Relaxed crystal structures

La4NiSnSb3 (Immm), relaxed in r2SCAN:
{"group": "Immm", "cell": {"a": 9.288, "b": 9.424, "c": 13.106}, "sites": [["La", "4e", 0.2705, 0, 0], ["La", "4f", 0.2516, 0.5, 0], ["La", "8l", 0, 0.2567, 0.2526], ["Sn", "4g", 0, 0.2389, 0], ["Sb", "4h", 0, 0.2385, 0.5], ["Sb", "8m", 0.2368, 0, 0.2472], ["Ni", "4i", 0, 0, 0.1051]]}

La4NiPbSb3 (Immm), relaxed in r2SCAN:
{"group": "Immm", "cell": {"a": 9.286, "b": 9.461, "c": 13.134}, "sites": [["La", "4e", 0.2692, 0, 0], ["La", "4f", 0.255, 0.5, 0], ["La", "8l", 0, 0.2565, 0.2535], ["Pb", "4g", 0, 0.2446, 0], ["Sb", "4h", 0, 0.24, 0.5], ["Sb", "8m", 0.2368, 0, 0.2472], ["Ni", "4i", 0, 0, 0.1077]]}

Ce4NiPbSb3 (Immm), relaxed in r2SCAN:
{"group": "Immm", "cell": {"a": 9.149, "b": 9.335, "c": 12.968}, "sites": [["Ce", "4e", 0.2649, 0, 0], ["Ce", "4f", 0.2561, 0.5, 0], ["Ce", "8l", 0, 0.2571, 0.2532], ["Pb", "4g", 0, 0.2483, 0], ["Sb", "4h", 0, 0.2437, 0.5], ["Sb", "8m", 0.2371, 0, 0.2468], ["Ni", "4i", 0, 0, 0.1091]]}

Y4NiPbSb3 (Immm), relaxed in r2SCAN:
{"group": "Immm", "cell": {"a": 8.841, "b": 8.962, "c": 12.466}, "sites": [["Y", "4e", 0.2714, 0, 0], ["Y", "4f", 0.2544, 0.5, 0], ["Y", "8l", 0, 0.2604, 0.2544], ["Pb", "4g", 0, 0.2504, 0], ["Sb", "4h", 0, 0.2413, 0.5], ["Sb", "8m", 0.2387, 0, 0.2482], ["Ni", "4i", 0, 0, 0.1166]]}
